Relaxed surfaces of W7S12Se10 (P1)

Miller indices refer to the conventional cell with roughly a = 8.4 Å, b = 8.4 Å, c = 10.7 Å, alpha = 83.6°, beta = 98.1°, gamma = 120.0°. A slab's termination, or an adsorbate's site, needn't be the most stable one. Unless it was free, the lattice is the bulk crystal's, which may come from another functional.

A (001) slab (12 S, 10 Se and 7 W atoms), relaxed in r2SCAN+rVV10 with the first 9 atoms held:
29
Lattice="8.4397 0 0 4.2284 7.3161 0 0 0 22.9337" pbc="T T F"
S 9.563 6.866 10.615
S 2.303 0.602 10.672
S 7.727 1.612 10.661
S 4.702 2.672 10.681
S 10.152 3.725 10.668
S 4.108 5.827 10.665
Se 7.142 4.77 10.857
Se 9.217 1.911 13.648
Se 4.059 0.085 13.773
Se 9.539 6.859 7.376
S 2.289 0.592 7.559
S 7.738 1.654 7.553
S 4.717 2.691 7.561
S 10.153 3.713 7.556
S 7.121 4.759 7.597
S 4.141 5.805 7.551
W 4.099 0.952 9.104
W 9.539 1.987 9.117
W 6.516 3.013 9.131
W 3.517 4.075 9.116
W 8.952 5.103 9.108
W 5.922 6.175 9.127
W 11.375 7.211 9.083
Se 11.291 4.972 14.314
Se 1.877 0.098 14.635
Se 6.004 3.095 14.854
Se 9.389 3.807 14.999
Se 5.478 0.902 15.432
Se 4.464 4.481 15.928

A (001) slab (12 S, 10 Se and 7 W atoms), relaxed in r2SCAN+rVV10 with the first 9 atoms held:
29
Lattice="8.4397 0 0 4.2284 7.3161 0 0 0 22.8966" pbc="T T F"
Se 3.827 2.003 9.116
Se 11.268 5.627 9.286
Se 9.532 6.865 12.039
S 2.287 0.588 12.225
S 7.736 1.655 12.218
S 4.724 2.695 12.237
S 10.151 3.707 12.222
S 4.15 5.806 12.229
S 7.119 4.758 12.266
Se 7.725 2.915 6.952
Se 2.563 1.074 7.388
Se 9.701 6.022 7.604
Se 8.774 1.162 8.088
Se 7.815 4.824 8.287
Se 4.439 4.149 8.435
W 4.097 0.952 13.77
W 9.539 1.985 13.784
W 6.522 3.011 13.801
W 3.514 4.074 13.782
W 8.954 5.103 13.774
W 5.924 6.176 13.801
W 11.372 7.214 13.754
S 2.304 0.605 15.343
S 7.734 1.614 15.337
S 4.704 2.672 15.342
S 10.155 3.723 15.338
S 4.103 5.822 15.335
S 9.557 6.869 15.289
Se 7.142 4.769 15.516
